Relaxed surfaces of PdIn2Pt (P-3m1)

Miller indices refer to the conventional cell with roughly a = 4.6 Å, c = 16.6 Å. A slab's termination, or an adsorbate's site, needn't be the most stable one. Unless it was free, the lattice is the bulk crystal's, which may come from another functional.

A (0001) slab (16 In, 8 Pd and 8 Pt atoms), relaxed in r2SCAN:
32
Lattice="4.5512 0 0 0 7.8829 0 0 0 31.1912" pbc="T T F"
Pd 0 0.03 7.717
In 2.276 6.53 8.041
In 0 2.677 8.076
Pt 0 5.252 9.039
Pt 2.276 1.319 9.151
In 2.276 3.968 9.988
In 0 7.845 10.327
Pt 0 2.641 10.996
Pt 2.276 6.531 11.113
In 2.276 1.358 11.995
In 0 5.197 11.995
In 0 2.617 13.822
In 2.276 6.576 13.846
Pd 2.276 1.319 14.659
Pd 0 5.243 14.657
Pd 2.276 3.952 15.619
Pd 0 7.873 15.572
Pd 0 2.622 16.532
Pd 2.276 6.582 16.534
In 0 5.248 17.345
In 2.276 1.324 17.369
In 0 2.583 19.196
In 2.276 6.627 19.197
Pt 0 5.293 20.078
Pt 2.276 1.3 20.195
In 2.276 3.979 20.864
In 0 7.857 21.203
Pt 0 2.622 22.04
Pt 2.276 6.572 22.152
In 2.276 1.264 23.115
In 0 5.294 23.15
Pd 2.276 3.911 23.474

A (0001) slab (8 In, 4 Pd and 4 Pt atoms), relaxed in r2SCAN with the first 6 atoms held:
16
Lattice="4.5512 0 0 -2.2756 3.9414 0 0 0 29.3521" pbc="T T F"
In 0 2.628 12.528
Pt 2.276 1.314 13.466
In 0 0 14.403
Pt 0 2.628 15.48
In 2.276 1.314 16.384
Pd 0 0 17.355
In 0 2.628 7.235
Pd 2.276 1.314 7.954
Pd 0 0 8.767
Pd 0 2.628 9.885
In 2.276 1.314 10.668
In 0 2.628 18.38
Pt 2.276 1.314 19.18
In 0 0 20.372
Pt 0 2.628 21.285
In 2.276 1.314 22.228

A (01-16) slab (40 In, 20 Pd and 20 Pt atoms), relaxed in r2SCAN with the first 16 atoms held:
80
Lattice="4.5512 0 0 0 29.0382 0 0 0 23.7268" pbc="T T F"
In 0 13.023 11.746
Pt 2.276 14.636 11.746
In 0 16.25 11.745
In 0 9.733 11.835
In 0 19.457 11.772
Pt 2.276 4.871 11.866
In 0 6.466 11.892
Pd 2.276 8.099 11.863
Pt 2.276 11.327 11.861
Pd 2.276 21.002 11.868
Pd 0 22.618 11.863
Pd 2.276 24.235 11.859
Pt 2.276 1.563 11.981
In 0 3.176 11.981
In 0 25.78 11.955
In 0 28.987 11.982
In 0 3.229 7.023
In 0 6.433 7.027
In 0 0.012 7.077
In 0 9.638 7.145
In 0 25.945 7.139
Pd 2.276 1.583 7.374
Pt 2.276 4.793 7.355
Pt 2.276 8.018 7.405
In 0 13.528 7.351
Pd 2.276 14.887 7.375
Pd 2.276 17.856 7.356
In 0 19.379 7.422
Pd 0 16.34 7.452
In 0 22.874 7.51
Pt 2.276 24.417 7.524
Pt 2.276 27.517 7.464
Pt 0 11.518 9.252
In 2.276 9.849 9.423
In 2.276 13.076 9.428
Pd 2.276 19.494 9.544
Pd 0 21.096 9.529
Pt 0 1.659 9.575
In 2.276 3.22 9.58
Pd 0 4.797 9.642
In 2.276 6.449 9.563
In 2.276 16.385 9.595
In 2.276 0.011 9.68
Pt 0 8.077 9.669
Pd 0 17.867 9.651
In 2.276 22.614 9.671
Pt 0 27.468 9.697
In 2.276 25.878 9.769
In 2.276 16.188 14.047
Pt 0 17.769 14.03
In 2.276 19.359 13.958
Pt 0 8.122 14.058
Pd 0 11.402 14.085
In 2.276 12.978 14.147
In 2.276 22.623 14.056
Pd 0 27.37 14.076
In 2.276 28.852 14.131
In 2.276 9.75 14.164
Pt 0 14.54 14.151
Pd 0 24.141 14.197
Pd 2.276 25.743 14.183
In 2.276 3.123 14.299
In 2.276 6.349 14.304
Pt 0 4.681 14.475
Pt 2.276 20.82 16.203
In 0 22.363 16.217
Pt 2.276 8.18 16.321
Pt 2.276 17.72 16.263
In 0 25.858 16.305
Pd 0 28.897 16.275
Pd 2.276 1.312 16.352
In 0 2.671 16.375
Pt 2.276 11.406 16.371
Pd 2.276 14.615 16.353
Pd 2.276 27.381 16.371
In 0 6.561 16.582
In 0 16.186 16.65
In 0 19.292 16.588
In 0 9.766 16.699
In 0 12.97 16.704

A (01-13) slab (32 In, 16 Pd and 16 Pt atoms), relaxed in r2SCAN with the first 26 atoms held:
64
Lattice="4.5512 0 0 -2.2756 20.5858 0 0 0 26.7725" pbc="T T F"
Pt 0 9.941 10.997
Pd 2.276 16.796 11.002
Pt 2.276 2.959 11.082
In 2.276 11.578 11.454
Pd 0 18.322 11.537
In 0 4.48 11.619
Pt 0 13.099 11.991
Pt 2.276 6.117 12.076
Pd 2.276 19.847 12.071
In 2.276 14.621 12.528
In 0 7.611 12.632
In 2.276 0.686 12.677
Pd 2.276 9.161 13.15
In 2.276 17.636 13.623
In 0 10.71 13.667
In 2.276 3.701 13.771
Pt 2.276 12.205 14.224
Pd 0 19.06 14.228
Pt 0 5.223 14.308
In 0 13.842 14.68
Pd 0 0 14.763
In 2.276 6.744 14.846
Pt 2.276 15.363 15.218
Pd 2.276 1.526 15.298
Pt 0 8.381 15.302
In 0 16.885 15.755
In 0 6.155 7.241
In 2.276 13.36 7.634
In 0 19.965 7.587
Pt 2.276 7.678 7.855
Pt 0 0.832 8.019
In 0 9.302 7.958
Pd 0 14.67 7.96
In 2.276 2.426 8.127
Pd 2.276 16.045 8.45
Pt 0 3.832 8.845
Pt 2.276 10.767 8.779
Pd 0 17.586 8.829
In 2.276 5.331 9.294
In 0 12.266 9.29
In 2.276 19.008 9.455
Pd 0 6.786 10.073
In 2.276 8.441 10.422
In 0 15.426 10.517
In 0 1.474 10.614
In 0 2.904 15.783
In 2.276 9.865 15.872
Pd 0 11.466 16.311
In 2.276 12.99 16.819
In 0 19.924 16.847
In 0 6.08 17.014
Pd 0 0.756 17.471
Pt 2.276 7.587 17.538
Pt 0 14.52 17.486
Pd 2.276 2.299 17.846
Pd 0 3.675 18.334
In 0 9.053 18.327
In 2.276 15.969 18.25
Pt 0 17.569 18.332
Pt 2.276 10.666 18.445
In 2.276 4.985 18.666
In 2.276 19.011 18.775
In 0 12.118 19.23
Pd 2.276 13.504 19.333

A (01-12) slab (24 In, 12 Pd and 12 Pt atoms), relaxed in r2SCAN with the first 20 atoms held:
48
Lattice="4.5512 0 0 0 18.6038 0 0 0 25.72" pbc="T T F"
In 0 5.486 10.74
Pd 2.276 1.67 11.075
Pd 0 10.972 11.075
In 0 16.457 11.41
Pt 2.276 6.892 11.533
Pd 0 3.08 11.866
In 2.276 12.408 11.854
In 0 8.298 12.326
In 2.276 4.377 12.709
Pt 0 13.784 12.66
In 0 0.633 13.011
Pt 2.276 9.83 13.06
In 2.276 15.316 13.394
Pd 2.276 1.93 13.854
In 0 11.206 13.866
Pt 0 16.722 14.187
In 2.276 7.157 14.31
Pd 0 3.34 14.645
Pd 2.276 12.642 14.645
In 2.276 18.128 14.98
In 2.276 3.98 7.48
Pd 0 18.527 7.825
Pt 0 5.339 8.088
Pd 2.276 1.449 8.34
In 0 10.71 8.257
In 2.276 6.899 8.51
In 0 2.679 9.128
Pt 2.276 12.077 9.186
In 2.276 17.493 9.305
Pt 0 8.161 9.498
In 0 13.696 9.583
In 2.276 9.535 10.217
Pd 0 0.261 10.389
Pt 2.276 15.032 10.596
Pt 0 8.655 15.1
In 0 14.113 15.344
Pd 2.276 4.735 15.473
In 0 6.044 16.022
In 2.276 9.949 16.102
Pt 2.276 15.479 16.278
In 2.276 2.273 16.544
Pt 0 11.545 16.538
Pd 0 3.561 17.285
In 0 16.788 17.295
In 2.276 12.813 17.581
Pt 2.276 18.336 17.645
Pd 0 14.165 17.913
In 0 1.086 18.318

A (01-13) slab (64 In, 32 Pd and 32 Pt atoms), relaxed in r2SCAN:
128
Lattice="9.1023 0 0 -2.2756 20.5858 0 0 0 27.2455" pbc="T T F"
Pd 0.006 7.179 7.507
In 2.314 8.486 7.603
In 6.8 8.488 7.601
In 4.549 1.621 8.032
In 0.01 1.624 8.08
In 4.556 15.679 8.102
Pt 4.557 9.98 8.176
In 0.002 15.656 8.189
In 2.275 11.596 8.4
In 6.837 11.598 8.397
Pt 2.285 3.052 8.468
Pt 6.824 3.051 8.457
In 0.005 4.67 8.461
In 4.556 4.68 8.543
Pt 0.005 10.004 8.451
Pd 2.274 16.965 8.522
Pd 6.834 16.966 8.531
Pt 4.557 13.088 9.114
Pd 0.003 18.319 9.141
Pd 4.553 18.305 9.092
Pt 2.274 6.116 9.264
Pt 6.839 6.119 9.252
Pt 0.005 12.971 9.323
Pd 2.285 19.837 9.251
Pd 6.82 19.836 9.283
In 4.557 7.642 9.627
In 2.261 14.54 9.776
In 6.852 14.539 9.782
In 2.285 0.637 9.975
In 6.821 0.659 9.957
In 0.008 7.691 10.032
Pd 2.326 9.165 10.491
Pd 6.796 9.164 10.486
In 4.562 10.781 10.752
In 2.276 3.74 11.043
In 6.835 3.753 11.029
In 0.011 10.715 11.041
In 2.269 17.76 11.081
In 6.849 17.753 11.093
Pt 0.006 5.26 11.41
Pt 4.551 5.324 11.366
Pt 2.272 12.195 11.46
Pt 6.853 12.194 11.468
Pd 0.008 19.121 11.736
Pd 4.559 19.121 11.664
In 4.558 13.908 11.767
Pd 0.009 0.111 11.923
Pd 4.558 0.116 11.896
In 2.289 6.791 12.012
In 6.818 6.787 12.003
In 0.008 13.863 11.969
Pt 4.556 8.461 12.394
Pt 2.296 15.392 12.492
Pt 6.823 15.385 12.505
Pd 2.283 1.525 12.603
Pd 6.833 1.539 12.576
Pt 0.004 8.41 12.728
In 0.004 2.927 13.024
In 4.56 2.947 12.96
In 2.322 9.898 13.142
In 6.785 9.897 13.137
In 0.006 16.863 13.147
In 4.557 16.923 13.125
Pd 4.554 11.607 13.367
Pd -0.003 11.242 13.878
In -0.005 5.927 14.12
In 4.545 5.986 14.099
In 2.23 12.952 14.104
In 6.868 12.953 14.109
In 4.547 19.923 14.221
In -0.009 19.903 14.286
Pt 4.547 14.44 14.517
Pd 4.543 0.739 14.642
Pd -0.006 0.725 14.67
Pt 6.831 7.464 14.741
Pt 2.255 7.457 14.754
Pt -0.005 14.388 14.852
In 2.262 16.059 15.233
In 6.836 16.063 15.242
Pd 2.269 2.148 15.35
Pd 6.818 2.153 15.323
In 4.543 8.987 15.276
Pd 4.543 3.729 15.51
In -0.006 8.942 15.479
Pd -0.008 3.728 15.581
Pt 2.28 10.654 15.786
Pt 6.8 10.656 15.777
Pt 4.545 17.59 15.836
Pt 0.001 17.526 15.88
In 2.282 5.089 16.164
In 6.804 5.097 16.152
In 4.54 12.134 16.204
In 2.275 19.109 16.203
In 6.818 19.097 16.217
In -0.011 12.069 16.494
Pd 2.226 13.685 16.754
Pd 6.858 13.686 16.759
In 4.543 15.158 17.214
In 0.005 1.604 17.289
In 4.542 1.627 17.27
In 2.29 8.31 17.47
In 6.802 8.311 17.463
In -0.006 15.207 17.618
Pt 4.546 9.879 17.923
Pd 2.266 3.013 17.994
Pd 6.833 3.014 17.963
Pt 2.277 16.734 17.981
Pt 6.814 16.73 17.994
Pd 4.548 4.53 18.105
Pt -0.006 9.761 18.132
Pd -0.002 4.544 18.154
Pd 2.277 5.884 18.723
Pd 6.82 5.884 18.715
In -0.004 18.17 18.703
In 2.276 11.253 18.845
In 6.816 11.252 18.848
Pt 4.546 12.845 18.795
In 4.546 18.18 18.784
Pt 2.267 19.798 18.777
Pt 6.83 19.799 18.788
In -0.004 7.171 19.144
In 4.549 7.193 19.057
Pt -0.006 12.87 19.069
In 2.278 0.643 19.214
In 6.817 0.64 19.165
In 2.237 14.364 19.643
In 6.853 14.362 19.645
Pd 4.545 15.671 19.739
